Relaxed surfaces of LaZn2Ir2 (I4/mmm)

Miller indices refer to the conventional cell with roughly a = 4.2 Å, c = 11.1 Å. A slab's termination, or an adsorbate's site, needn't be the most stable one. Unless it was free, the lattice is the bulk crystal's, which may come from another functional.

A (112) slab (6 Ir, 3 La and 6 Zn atoms), relaxed in RPBE:
15
Lattice="5.9906 0 0 0 6.2954 0 0 0 22.0891" pbc="T T F"
Ir 0 3.861 8.151
Zn 1.528 1.836 8.376
Zn 4.463 1.836 8.376
La 2.995 4.906 8.59
Ir 0 6.174 8.902
Ir 2.995 2.344 10.456
Zn 1.418 0.297 11.045
Zn 4.573 0.297 11.045
La 0 3.445 11.045
Ir 2.995 4.546 11.633
Ir 0 0.716 13.187
La 2.995 1.984 13.499
Zn 1.528 5.054 13.714
Zn 4.463 5.054 13.714
Ir 0 3.029 13.938

A (112) slab with H added as an adsorbate (1 H, 6 Ir, 3 La and 6 Zn atoms), relaxed in RPBE with the first 9 atoms held:
16
Lattice="5.9906 0 0 0 6.2954 0 0 0 22.0891" pbc="T T F"
Ir 0 3.861 6.901
Zn 1.528 1.836 7.126
Zn 4.463 1.836 7.126
La 2.995 4.906 7.34
Ir 0 6.174 7.652
Ir 2.995 2.344 9.206
Zn 1.418 0.297 9.795
Zn 4.573 0.297 9.795
La 0 3.445 9.795
Ir 2.994 4.51 10.445
Ir 0 0.713 11.91
La 2.994 1.914 12.285
Zn 1.482 4.996 12.5
Zn 4.508 4.995 12.499
Ir 5.99 2.967 12.859
H 5.978 3.703 14.303

A (112) slab with H added as an adsorbate (1 H, 6 Ir, 3 La and 6 Zn atoms), relaxed in RPBE with the first 9 atoms held:
16
Lattice="5.9906 0 0 0 6.2954 0 0 0 22.0891" pbc="T T F"
Ir 0 3.861 6.901
Zn 1.528 1.836 7.126
Zn 4.463 1.836 7.126
La 2.995 4.906 7.34
Ir 0 6.174 7.652
Ir 2.995 2.344 9.206
Zn 1.418 0.297 9.795
Zn 4.573 0.297 9.795
La 0 3.445 9.795
Ir 2.998 4.547 10.39
Ir 0.003 0.664 11.969
La 2.993 1.983 12.229
Zn 1.612 5.098 12.545
Zn 4.387 5.096 12.543
Ir 0.007 3.142 12.646
H 0.008 1.61 13.486
